Relaxed structures from a DFT study of interstitial H near the interface of amorphous HfO2 on monolayer MoS2

They can include metastable forms and reference structures, such as a clean host or a free molecule. Learned potentials proposed many of the starting structures, and made any amorphous part.

A periodic cell (H9Hf46Mo16O96S32, net moment 1 μB), relaxed in r2SCAN+rVV10:
199
Lattice="12.6898 0 0 0 10.9897 0 0 0 19.6023" pbc="T T T"
S 1.403 1.419 1.543
S 4.548 1.426 1.548
S 7.718 1.42 1.506
S 10.926 1.426 1.533
S 9.334 4.145 1.515
S 12.518 4.15 1.527
S 6.131 4.161 1.528
S 1.41 6.904 1.521
S 7.719 6.909 1.497
S 10.923 6.893 1.478
S 2.996 9.676 1.53
S 6.138 9.675 1.545
S 9.332 9.687 1.502
S 12.528 9.67 1.486
S 2.976 4.16 1.57
S 4.541 6.928 1.561
Mo 9.32 5.997 3.041
Mo 10.933 8.736 3.022
Mo 2.975 0.504 3.111
Mo 6.147 0.509 3.094
Mo 9.316 0.513 3.062
Mo 12.502 0.489 3.083
Mo 1.393 3.242 3.119
Mo 4.566 3.25 3.113
Mo 7.734 3.252 3.065
Mo 10.919 3.256 3.089
Mo 2.979 5.997 3.111
Mo 6.15 6 3.079
Mo 12.504 5.993 3.066
Mo 1.404 8.739 3.065
Mo 7.736 8.742 3.054
Mo 4.568 8.753 3.105
S 7.737 1.429 4.634
S 10.888 1.41 4.634
S 6.17 4.176 4.641
S 9.318 4.182 4.624
S 1.386 6.917 4.645
S 7.75 6.919 4.613
S 10.895 6.913 4.582
S 9.344 9.633 4.565
S 12.503 9.627 4.598
S 1.369 1.396 4.658
S 4.566 1.416 4.669
S 2.987 4.168 4.681
S 12.491 4.184 4.651
S 4.58 6.915 4.658
S 2.971 9.65 4.654
S 6.173 9.659 4.652
H 9.011 10.101 6.681
H 11.204 7.431 7.002
H 8.978 3.407 7.145
O 2.539 2.114 7.238
O 11.843 10.661 7.235
O 9.103 10.791 7.348
O 12.044 2.566 7.382
H 6.264 5.419 7.42
O 12.098 7.51 7.359
Hf 10.682 1.201 7.539
O 6.692 6.286 7.534
O 1.552 4.75 7.617
O 3.618 6.578 7.627
O 5.306 3.858 7.79
O 4.299 9.77 7.795
O 8.912 2.806 7.908
O 1.891 9.73 7.874
O 5.162 1.074 8.242
Hf 3.08 0.497 8.261
Hf 3.561 4.684 8.268
O 10.973 4.993 8.331
Hf 1.031 2.842 8.374
Hf 12.645 9.295 8.356
O 7.54 8.96 8.477
Hf 0.068 5.817 8.565
Hf 3.229 8.198 8.601
Hf 6.572 2.571 8.651
Hf 5.954 10.195 8.846
O 1.269 7.51 9.045
O 1.121 0.982 9.133
O 7.48 0.657 9.255
Hf 7.171 7.024 9.252
O 10.438 0.72 9.436
O 9.086 6.438 9.417
O 10.678 8.841 9.394
Hf 9.075 10.05 9.399
O 2.914 3.187 9.613
O 7.452 4.401 9.556
Hf 9.572 4.416 9.601
O 5.272 8.069 9.558
O 0.518 4.268 9.896
O 3.705 5.516 10.159
O 3.157 0.166 10.279
O 0.394 9.726 10.307
H 12.417 2.167 10.408
O 5.93 2.526 10.517
O 12.18 6.566 10.451
O 11.065 3.213 10.63
O 3.029 8.288 10.734
O 5.761 10.562 10.779
Hf 10.196 7.363 10.933
O 8.418 8.536 10.851
O 8.543 2.631 11.014
Hf 1.122 0.549 11.11
O 6.472 6.214 11.096
Hf 0.852 7.981 11.155
Hf 10.301 1.527 11.345
Hf 4.591 6.971 11.28
O 8.87 10.918 11.321
Hf 7.088 1.049 11.421
O 10.233 5.351 11.368
Hf 2.952 3.976 11.472
Hf 6.832 4.147 11.556
Hf 12.186 4.712 11.667
Hf 3.989 10.19 11.84
O 1.508 5.388 11.97
O 1.799 2.269 12.095
O 11.618 8.28 12.133
O 12.023 0.686 12.242
O 4.884 4.217 12.302
O 1.998 10.241 12.437
O 5.191 8.6 12.477
Hf 8.244 9.284 12.767
O 6.844 2.414 13.04
O 8.186 4.662 13.031
O 9.265 7.382 12.988
O 1.497 7.867 13.011
O 4.499 0.606 13.057
O 3.743 6.529 13.122
O 7.111 10.863 13.175
O 9.793 1.668 13.313
O 12.294 3.553 13.36
O 9.933 9.813 13.545
O 12.168 6.123 13.603
O 2.781 3.999 13.696
Hf 1.792 6.061 13.979
Hf 1.314 2.57 14.132
Hf 11.046 7.925 14.065
Hf 11.171 0.329 14.16
O 6.01 5.946 14.191
Hf 8.521 3 14.286
Hf 5.01 7.739 14.321
Hf 5.879 0.874 14.442
Hf 8.042 6.275 14.386
O 7.169 8.307 14.385
Hf 1.59 9.447 14.354
Hf 4.641 4.45 14.453
O 12.242 9.56 14.579
O 1.698 0.523 14.661
O 3.543 9.099 14.82
O 4.78 2.488 15.143
O 9.98 6.148 15.125
Hf 11.557 4.764 15.154
O 0.926 4.559 15.31
O 12.434 1.741 15.353
O 1.373 7.526 15.356
O 7.51 1.773 15.541
O 10.176 3.259 15.461
O 7.792 4.514 15.507
O 3.436 5.825 15.464
O 5.7 10.296 15.67
O 10.163 0.527 15.832
O 9.891 8.705 15.886
O 2.247 2.58 16.104
O 11.975 6.58 16.34
O 5.233 7.795 16.349
O 7.838 6.919 16.467
O 5.276 4.495 16.604
Hf 7.075 8.885 16.582
O 1.632 9.665 16.633
Hf 1.262 0.706 16.713
Hf 3.885 9.505 16.835
Hf 11.209 2.084 17.042
Hf 4.218 2.447 17.101
O 11.819 4.098 17.148
Hf 10.159 7.1 17.096
Hf 0.813 7.73 17.22
O 8.062 10.517 17.189
O 3.327 0.519 17.297
Hf 1.211 3.979 17.279
Hf 7.188 5.063 17.325
O 12.06 0.11 17.418
Hf 3.791 5.985 17.437
Hf 10.242 10.175 17.371
Hf 7.732 1.545 17.511
O 1.603 5.924 17.826
O 3.056 7.908 17.793
O 5.787 1.567 17.927
O 11.595 8.443 17.929
O 0.523 2.212 18.006
O 3.23 3.997 18.044
O 7.816 3.431 18.145
O 5.641 9.408 18.14
O 9.735 1.274 18.206
O 9.161 5.65 18.22
O 8.939 8.486 18.255
O 5.66 6.104 18.504
H 5.843 10.264 18.545
H 9.536 4.859 18.626
H 5.819 6.931 18.977
H 8.803 8.281 19.185

A periodic cell (H9Hf46Mo16O96S32, net moment 1 μB), relaxed in r2SCAN+rVV10:
199
Lattice="12.6898 0 0 0 10.9897 0 0 0 19.6023" pbc="T T T"
S 1.287 1.432 1.547
S 4.442 1.439 1.536
S 7.62 1.435 1.512
S 6.035 4.169 1.52
S 9.237 4.157 1.532
S 12.402 4.163 1.536
S 1.295 6.93 1.52
S 4.433 6.946 1.539
S 7.624 6.923 1.491
S 10.817 6.91 1.492
S 2.877 9.692 1.528
S 6.028 9.698 1.537
S 9.229 9.704 1.515
S 12.416 9.689 1.505
S 10.821 1.443 1.565
S 2.863 4.174 1.557
Mo 9.213 6.008 3.048
Mo 10.83 8.748 3.035
Mo 7.614 8.754 3.044
Mo 2.866 0.522 3.101
Mo 6.038 0.525 3.087
Mo 9.199 0.529 3.079
Mo 12.4 0.499 3.098
Mo 1.288 3.258 3.113
Mo 4.458 3.266 3.094
Mo 7.628 3.266 3.069
Mo 10.811 3.276 3.111
Mo 2.873 6.012 3.091
Mo 6.041 6.014 3.058
Mo 12.399 6.009 3.069
Mo 1.293 8.758 3.075
Mo 4.458 8.771 3.089
S 1.271 1.416 4.646
S 7.618 1.445 4.64
S 6.055 4.197 4.623
S 9.204 4.2 4.633
S 1.293 6.928 4.634
S 4.475 6.931 4.628
S 7.631 6.934 4.597
S 10.789 6.926 4.587
S 9.217 9.636 4.556
S 12.393 9.643 4.62
S 2.872 9.67 4.645
S 6.058 9.675 4.638
S 4.46 1.436 4.651
S 10.781 1.418 4.661
S 2.891 4.186 4.661
S 12.397 4.206 4.651
H 9.055 10.082 6.627
H 11.322 7.367 6.838
H 9.003 3.43 7.128
O 2.444 1.935 7.236
O 12.146 7.468 7.337
O 9.315 10.686 7.336
O 12.073 2.613 7.378
H 6.327 5.421 7.371
Hf 10.683 1.274 7.513
O 1.619 4.78 7.598
O 6.711 6.293 7.558
O 3.67 6.622 7.618
O 12.091 10.85 7.565
O 5.341 3.851 7.794
O 4.358 9.756 7.785
O 8.951 2.816 7.885
O 1.94 9.777 8.009
O 5.219 1.06 8.21
Hf 3.216 0.479 8.273
Hf 1.09 2.928 8.296
Hf 3.64 4.753 8.265
O 11.015 4.975 8.36
Hf 12.682 9.193 8.406
O 7.619 8.947 8.465
Hf 6.632 2.584 8.634
Hf 0.093 5.81 8.567
Hf 3.279 8.214 8.632
H 0.237 0.634 8.689
Hf 6.037 10.169 8.806
O 1.317 7.484 9.052
O 7.532 0.644 9.203
O 0.798 1.155 9.346
Hf 7.225 7.015 9.261
O 10.401 0.787 9.417
O 9.136 6.426 9.439
O 10.757 8.846 9.412
Hf 9.144 10.052 9.39
O 2.956 3.181 9.546
O 7.489 4.404 9.55
Hf 9.619 4.399 9.637
O 5.326 8.082 9.57
O 0.597 4.258 9.9
O 3.725 5.538 10.151
O 3.106 0.214 10.28
O 0.476 9.687 10.34
O 12.201 6.546 10.436
O 5.967 2.518 10.488
O 11.133 3.198 10.608
O 5.78 10.585 10.724
O 3.076 8.288 10.754
O 8.47 8.538 10.847
O 8.565 2.643 10.991
Hf 10.233 7.351 10.957
O 6.512 6.215 11.098
Hf 0.896 7.916 11.188
Hf 1.161 0.484 11.266
Hf 10.319 1.566 11.323
Hf 4.636 6.962 11.31
O 8.894 10.924 11.308
Hf 7.122 1.049 11.407
Hf 2.939 3.987 11.432
O 10.274 5.342 11.399
Hf 6.845 4.144 11.55
Hf 12.214 4.674 11.65
Hf 4.055 10.19 11.807
O 1.532 5.443 11.95
O 1.793 2.285 12.074
O 11.671 8.26 12.135
O 12.049 0.728 12.207
O 4.883 4.24 12.258
O 5.239 8.614 12.469
O 2.094 10.22 12.489
Hf 8.283 9.291 12.762
O 4.542 0.604 13.024
O 6.87 2.416 13.015
O 8.202 4.665 13.017
O 9.306 7.387 12.987
O 1.532 7.879 13.041
O 3.779 6.553 13.142
O 7.131 10.863 13.152
O 9.818 1.685 13.3
O 12.33 3.564 13.362
O 9.974 9.823 13.525
O 12.215 6.136 13.638
O 2.793 4.018 13.661
Hf 1.808 6.066 13.998
Hf 11.08 7.931 14.078
Hf 11.19 0.35 14.16
Hf 1.34 2.591 14.151
O 6.037 5.958 14.178
Hf 8.546 3.008 14.285
Hf 5.061 7.768 14.334
Hf 5.907 0.874 14.438
Hf 4.656 4.472 14.445
Hf 8.075 6.277 14.385
O 7.212 8.309 14.38
Hf 1.622 9.438 14.403
O 12.272 9.581 14.556
O 1.716 0.531 14.654
O 3.573 9.089 14.846
O 4.797 2.492 15.111
O 10.016 6.158 15.126
Hf 11.583 4.771 15.175
O 12.457 1.757 15.347
O 0.955 4.553 15.319
O 1.379 7.523 15.383
O 7.533 1.772 15.524
O 10.2 3.264 15.457
O 7.819 4.522 15.494
O 3.442 5.809 15.474
O 5.731 10.278 15.641
O 10.189 0.531 15.817
O 9.948 8.701 15.874
O 2.275 2.586 16.1
O 12.003 6.555 16.393
O 5.267 7.786 16.357
O 7.876 6.919 16.46
O 5.305 4.498 16.572
Hf 7.107 8.878 16.601
O 1.653 9.668 16.642
Hf 1.292 0.713 16.715
Hf 3.919 9.505 16.854
Hf 11.237 2.084 17.047
Hf 4.25 2.454 17.084
Hf 10.186 7.104 17.113
O 8.097 10.52 17.144
O 11.849 4.086 17.154
O 3.358 0.522 17.277
Hf 1.242 3.979 17.296
Hf 7.222 5.061 17.325
Hf 0.838 7.724 17.257
O 12.087 0.114 17.397
Hf 3.821 5.983 17.449
Hf 10.272 10.178 17.369
Hf 7.759 1.539 17.504
O 1.638 5.919 17.842
O 3.079 7.907 17.788
O 5.813 1.561 17.893
O 11.617 8.456 17.932
O 0.555 2.206 18.003
O 3.267 3.993 18.033
O 7.853 3.423 18.114
O 5.675 9.423 18.128
O 9.762 1.257 18.191
O 9.179 5.649 18.214
O 8.954 8.501 18.239
O 5.688 6.057 18.497
H 5.866 10.261 18.576
H 9.542 4.898 18.698
H 5.846 6.747 19.154
H 8.824 8.358 19.184

A periodic cell (H9Hf46Mo16O96S32, net moment 1 μB), relaxed in r2SCAN+rVV10:
199
Lattice="12.6898 0 0 0 10.9897 0 0 0 19.6023" pbc="T T T"
S 1.355 1.427 1.53
S 4.503 1.437 1.536
S 7.67 1.431 1.501
S 10.879 1.435 1.541
S 6.09 4.169 1.52
S 9.29 4.154 1.515
S 12.467 4.159 1.517
S 1.362 6.918 1.51
S 4.496 6.943 1.547
S 7.678 6.919 1.49
S 10.876 6.9 1.474
S 2.949 9.687 1.519
S 6.091 9.692 1.538
S 9.288 9.695 1.499
S 12.483 9.679 1.479
S 2.93 4.171 1.556
Mo 9.275 6.003 3.036
Mo 10.895 8.741 3.012
Mo 7.681 8.751 3.042
Mo 2.925 0.516 3.092
Mo 6.098 0.52 3.086
Mo 9.255 0.521 3.058
Mo 12.463 0.49 3.072
Mo 1.347 3.252 3.099
Mo 4.518 3.263 3.096
Mo 7.688 3.262 3.059
Mo 10.87 3.273 3.087
Mo 2.933 6.007 3.093
Mo 6.101 6.01 3.064
Mo 12.459 6.002 3.053
Mo 1.357 8.751 3.055
Mo 4.521 8.767 3.091
S 9.295 9.635 4.547
S 1.324 1.409 4.63
S 7.684 1.441 4.628
S 10.839 1.414 4.626
S 6.12 4.188 4.625
S 9.269 4.192 4.618
S 12.452 4.197 4.634
S 1.345 6.925 4.624
S 4.533 6.927 4.634
S 7.7 6.929 4.595
S 10.853 6.923 4.571
S 12.459 9.636 4.588
S 2.926 9.665 4.637
S 6.125 9.671 4.638
S 4.515 1.429 4.651
S 2.943 4.178 4.661
H 9.024 10.061 6.66
H 11.364 7.446 6.818
H 8.955 3.425 7.126
O 2.332 1.859 7.318
H 6.274 5.425 7.338
O 12.17 7.522 7.348
O 9.159 10.73 7.345
O 11.933 10.728 7.331
Hf 10.666 1.217 7.426
O 12.013 2.602 7.376
O 6.691 6.278 7.531
O 1.571 4.738 7.618
O 3.626 6.59 7.627
O 5.295 3.833 7.812
O 4.376 9.717 7.765
O 8.894 2.819 7.888
O 1.944 9.799 7.999
O 5.248 1.04 8.161
Hf 3.261 0.453 8.252
Hf 3.587 4.724 8.292
Hf 1 2.895 8.354
O 11.004 4.996 8.353
Hf 12.681 9.281 8.385
O 7.629 8.908 8.484
Hf 6.629 2.591 8.623
Hf 0.081 5.836 8.571
Hf 3.266 8.199 8.622
Hf 6.058 10.14 8.775
O 1.303 7.512 9.064
O 7.523 0.642 9.229
Hf 7.202 6.963 9.252
O 10.479 0.779 9.396
O 9.129 6.443 9.431
O 10.751 8.864 9.416
Hf 9.141 10.053 9.396
H 12.2 1.04 9.46
O 0.454 1.294 9.568
O 2.897 3.176 9.581
O 7.467 4.439 9.551
Hf 9.609 4.412 9.624
O 5.318 8.055 9.556
O 0.549 4.287 9.911
O 3.016 0.256 10.246
O 3.711 5.529 10.17
O 0.463 9.732 10.345
O 12.19 6.568 10.45
O 5.947 2.524 10.473
O 11.091 3.213 10.622
O 3.071 8.309 10.74
O 5.732 10.586 10.676
O 8.468 8.557 10.861
O 8.532 2.644 10.98
Hf 10.222 7.366 10.955
O 6.492 6.215 11.118
Hf 0.87 7.959 11.18
Hf 1.142 0.504 11.335
Hf 10.28 1.581 11.341
Hf 4.619 6.972 11.308
O 8.889 10.943 11.302
Hf 7.087 1.042 11.388
O 10.249 5.36 11.392
Hf 2.933 3.985 11.466
Hf 6.83 4.142 11.556
Hf 12.189 4.692 11.662
Hf 4.031 10.197 11.773
O 1.515 5.418 11.973
O 1.799 2.287 12.128
O 11.65 8.283 12.143
O 12.015 0.735 12.237
O 4.875 4.223 12.282
O 5.201 8.634 12.47
O 2.098 10.2 12.503
Hf 8.272 9.293 12.771
O 4.533 0.614 12.986
O 6.858 2.409 13.008
O 8.184 4.664 13.022
O 9.292 7.391 12.996
O 1.505 7.875 13.038
O 3.761 6.557 13.137
O 7.101 10.855 13.128
O 9.797 1.698 13.309
O 12.306 3.57 13.375
O 9.953 9.835 13.539
O 12.187 6.14 13.64
O 2.781 4.029 13.692
Hf 1.792 6.069 14.001
Hf 11.062 7.934 14.084
Hf 11.17 0.354 14.178
Hf 1.316 2.606 14.176
O 6.015 5.968 14.184
Hf 8.52 3.011 14.295
Hf 5.037 7.776 14.336
Hf 5.883 0.876 14.423
Hf 8.053 6.282 14.385
O 7.19 8.313 14.377
Hf 1.603 9.432 14.411
Hf 4.644 4.475 14.46
O 12.251 9.586 14.568
O 1.683 0.531 14.659
O 3.549 9.089 14.863
O 4.772 2.485 15.114
O 9.991 6.157 15.133
Hf 11.559 4.773 15.181
O 0.933 4.561 15.333
O 12.432 1.764 15.365
O 1.355 7.526 15.387
O 7.502 1.768 15.521
O 10.172 3.269 15.47
O 7.786 4.524 15.495
O 3.43 5.83 15.477
O 5.712 10.285 15.633
O 10.159 0.541 15.83
O 9.92 8.707 15.88
O 2.248 2.585 16.116
O 11.978 6.564 16.391
O 5.251 7.795 16.359
O 7.853 6.92 16.458
O 5.28 4.494 16.578
Hf 7.086 8.882 16.6
Hf 1.263 0.712 16.725
O 1.627 9.668 16.653
Hf 3.898 9.507 16.864
Hf 11.208 2.09 17.062
Hf 4.227 2.452 17.089
Hf 10.159 7.107 17.115
O 11.822 4.093 17.164
O 8.072 10.524 17.15
O 3.333 0.523 17.284
Hf 1.215 3.981 17.311
Hf 7.2 5.065 17.328
Hf 0.811 7.728 17.262
O 12.059 0.115 17.405
Hf 10.243 10.182 17.38
Hf 7.734 1.541 17.505
Hf 3.796 5.986 17.453
O 1.612 5.923 17.847
O 3.059 7.908 17.796
O 5.791 1.566 17.903
O 11.588 8.457 17.938
O 0.526 2.207 18.015
O 3.243 3.996 18.036
O 7.836 3.425 18.111
O 5.655 9.431 18.13
O 9.734 1.258 18.203
O 9.152 5.654 18.218
O 8.919 8.5 18.238
O 5.667 6.061 18.495
H 5.849 10.266 18.581
H 9.519 4.904 18.703
H 5.82 6.753 19.15
H 8.779 8.348 19.18

A periodic cell (H9Hf46Mo16O96S32, charge -1), relaxed in r2SCAN+rVV10:
199
Lattice="12.6898 0 0 0 10.9897 0 0 0 19.6023" pbc="T T T"
S 1.343 1.324 1.54
S 4.481 1.331 1.524
S 7.668 1.322 1.467
S 10.881 1.333 1.519
S 6.074 4.071 1.502
S 9.286 4.061 1.494
S 12.468 4.065 1.517
S 1.353 6.823 1.523
S 4.481 6.83 1.549
S 7.67 6.82 1.488
S 10.875 6.812 1.48
S 2.932 9.579 1.531
S 6.082 9.562 1.529
S 9.285 9.586 1.506
S 12.472 9.581 1.5
S 2.914 4.069 1.558
Mo 9.262 0.423 3.04
Mo 7.68 3.153 3.033
Mo 9.269 5.908 3.03
Mo 10.88 8.647 3.035
Mo 2.917 0.411 3.103
Mo 6.089 0.41 3.054
Mo 12.444 0.403 3.087
Mo 1.338 3.15 3.111
Mo 4.512 3.156 3.091
Mo 10.866 3.165 3.07
Mo 2.923 5.903 3.104
Mo 6.097 5.905 3.062
Mo 12.451 5.904 3.064
Mo 7.681 8.649 3.052
Mo 1.346 8.651 3.078
Mo 4.511 8.655 3.097
S 4.521 1.322 4.646
S 7.671 1.32 4.582
S 10.821 1.33 4.625
S 6.121 4.073 4.618
S 9.26 4.088 4.595
S 12.434 4.091 4.639
S 1.334 6.821 4.646
S 4.53 6.815 4.647
S 7.695 6.822 4.602
S 10.841 6.818 4.589
S 6.115 9.573 4.636
S 9.284 9.555 4.568
S 12.444 9.551 4.619
S 1.315 1.309 4.657
S 2.938 4.071 4.668
S 2.922 9.56 4.655
H 9.268 10.047 6.746
H 8.383 3.286 6.797
H 11.296 7.488 6.964
O 2.427 2.1 7.215
O 8.221 2.436 7.232
O 12 2.552 7.255
O 11.745 10.802 7.313
H 6.253 5.451 7.43
O 12.168 7.613 7.359
O 9.105 10.761 7.373
O 6.705 6.308 7.539
Hf 10.459 1.389 7.606
O 1.554 4.809 7.593
O 3.592 6.671 7.651
O 5.27 3.947 7.766
O 4.268 9.851 7.824
O 1.858 9.871 7.949
O 5.127 1.116 8.242
Hf 3.049 0.595 8.332
Hf 0.929 2.907 8.289
Hf 3.537 4.761 8.286
O 11.055 5.114 8.382
Hf 12.577 9.445 8.364
Hf 6.533 2.603 8.547
O 7.538 8.994 8.489
Hf 0.133 5.922 8.61
Hf 3.217 8.288 8.633
H 9.934 2.864 8.705
Hf 5.955 10.238 8.845
O 1.289 7.612 9.099
Hf 7.206 7.081 9.232
O 7.487 0.673 9.272
O 1.022 1.204 9.305
O 10.691 8.85 9.416
Hf 9.087 10.074 9.432
O 10.453 0.685 9.491
O 7.594 4.3 9.488
O 9.099 6.477 9.459
O 2.984 3.213 9.584
O 5.282 8.117 9.561
Hf 9.695 4.455 9.677
O 0.585 4.318 9.889
O 3.672 5.578 10.173
O 3.133 0.222 10.338
O 0.38 9.822 10.332
O 5.972 2.555 10.509
O 12.244 6.613 10.514
O 11.197 3.227 10.744
O 3.065 8.348 10.77
O 5.736 10.607 10.774
O 8.429 8.558 10.875
O 6.482 6.186 11.006
Hf 10.227 7.395 10.954
O 8.572 2.666 11.129
Hf 1.147 0.587 11.19
Hf 0.868 8.089 11.176
Hf 10.313 1.591 11.334
Hf 4.624 6.997 11.273
O 8.866 10.939 11.35
Hf 7.096 1.081 11.409
O 10.307 5.402 11.431
Hf 2.988 3.985 11.453
Hf 6.881 4.144 11.504
Hf 12.257 4.728 11.686
Hf 4.01 10.202 11.859
O 1.561 5.374 12.012
O 1.805 2.328 12.12
O 12.054 0.786 12.242
O 11.638 8.344 12.155
O 4.919 4.255 12.284
O 5.243 8.618 12.479
O 2.009 10.228 12.461
Hf 8.276 9.333 12.777
O 8.2 4.7 13.024
O 9.296 7.424 13.005
O 1.519 7.883 13.032
O 4.48 0.614 13.1
O 6.842 2.44 13.061
O 3.781 6.567 13.121
O 7.094 10.882 13.164
O 9.828 1.688 13.339
O 12.342 3.605 13.428
O 9.963 9.86 13.566
O 2.837 4.02 13.722
O 12.219 6.174 13.652
Hf 1.835 6.084 13.991
Hf 11.078 7.961 14.075
Hf 11.206 0.374 14.157
Hf 1.353 2.616 14.163
O 6.052 5.985 14.186
Hf 8.552 3.028 14.264
Hf 5.042 7.763 14.326
Hf 5.899 0.906 14.441
Hf 4.693 4.474 14.435
Hf 8.082 6.302 14.386
O 7.205 8.344 14.403
Hf 1.616 9.461 14.383
O 12.274 9.595 14.593
O 1.726 0.548 14.675
O 3.576 9.121 14.831
O 10.023 6.181 15.138
O 4.812 2.521 15.154
Hf 11.6 4.793 15.174
O 0.981 4.595 15.348
O 12.475 1.772 15.379
O 1.406 7.548 15.385
O 7.548 1.801 15.535
O 10.205 3.292 15.473
O 7.831 4.541 15.503
O 3.497 5.869 15.461
O 5.732 10.329 15.68
O 10.211 0.556 15.841
O 9.934 8.73 15.893
O 2.285 2.603 16.133
O 12.016 6.585 16.4
O 5.274 7.824 16.36
O 7.876 6.943 16.471
O 5.32 4.523 16.607
Hf 7.113 8.912 16.578
Hf 1.296 0.733 16.729
O 1.666 9.692 16.654
Hf 3.926 9.537 16.841
Hf 11.243 2.114 17.052
Hf 4.257 2.478 17.108
Hf 10.194 7.125 17.108
O 11.859 4.115 17.17
Hf 0.85 7.752 17.244
O 8.102 10.546 17.181
O 3.367 0.546 17.308
Hf 1.252 4.006 17.308
Hf 7.228 5.087 17.319
O 12.095 0.141 17.442
Hf 3.839 6.019 17.436
Hf 10.281 10.202 17.371
Hf 7.77 1.572 17.501
O 3.101 7.939 17.804
O 5.826 1.59 17.931
O 1.655 5.951 17.851
O 11.624 8.479 17.944
O 0.566 2.236 18.032
O 7.85 3.456 18.145
O 3.281 4.031 18.053
O 5.68 9.455 18.141
O 9.764 1.303 18.212
O 9.199 5.671 18.228
O 8.961 8.511 18.249
O 5.707 6.135 18.506
H 5.878 10.327 18.517
H 9.572 4.876 18.627
H 5.872 6.964 18.971
H 8.829 8.339 19.187
